Relaxed crystal structures

La3ONS2 (C2/m), relaxed in r2SCAN:
{"group": "C2/m", "cell": {"a": 15.878, "b": 4.09, "c": 10.068, "beta": 97.74}, "sites": [["La", "4i", 0.0444, 0, 0.2698], ["La", "4i", 0.2015, 0, 0.6706], ["La", "4i", 0.3853, 0, 0.0479], ["O", "4i", 0.4664, 0, 0.8564], ["N", "4i", 0.1014, 0, 0.8106], ["S", "4i", 0.2107, 0, 0.1554], ["S", "4i", 0.3691, 0, 0.5233]]}

La2O2Se (P-3m1), relaxed in r2SCAN:
{"group": "P-3m1", "cell": {"a": 4.093, "c": 7.172}, "sites": [["La", "2d", "1/3", "2/3", 0.2885], ["O", "2d", "1/3", "2/3", 0.6236], ["Se", "1a", 0, 0, 0]]}

La2O2Se (I4/mmm), relaxed in r2SCAN:
{"group": "I4/mmm", "cell": {"a": 4.023, "c": 12.778}, "sites": [["La", "4e", 0, 0, 0.3473], ["O", "4d", 0, 0.5, 0.25], ["Se", "2a", 0, 0, 0]]}

La2O2(CN2) (P-3m1), relaxed in r2SCAN:
{"group": "P-3m1", "cell": {"a": 3.999, "c": 8.404}, "sites": [["La", "2d", "1/3", "2/3", 0.1827], ["O", "2d", "1/3", "2/3", 0.8966], ["N", "2c", 0, 0, 0.3538], ["C", "1b", 0, 0, 0.5]]}

LaAgO2 (R-3m), relaxed in r2SCAN:
{"group": "R-3m", "cell": {"a": 3.82, "c": 18.458}, "sites": [["Ag", "3a", 0, 0, 0], ["La", "3b", 0, 0, 0.5], ["O", "6c", 0, 0, 0.1105]]}

La4O4SeS (P-3m1), relaxed in r2SCAN:
{"group": "P-3m1", "cell": {"a": 4.076, "c": 14.133}, "sites": [["S", "1a", 0, 0, 0], ["Se", "1b", 0, 0, 0.5], ["La", "2d", "1/3", "2/3", 0.1378], ["La", "2d", "1/3", "2/3", 0.6468], ["O", "2d", "1/3", "2/3", 0.3083], ["O", "2d", "1/3", "2/3", 0.8173]]}
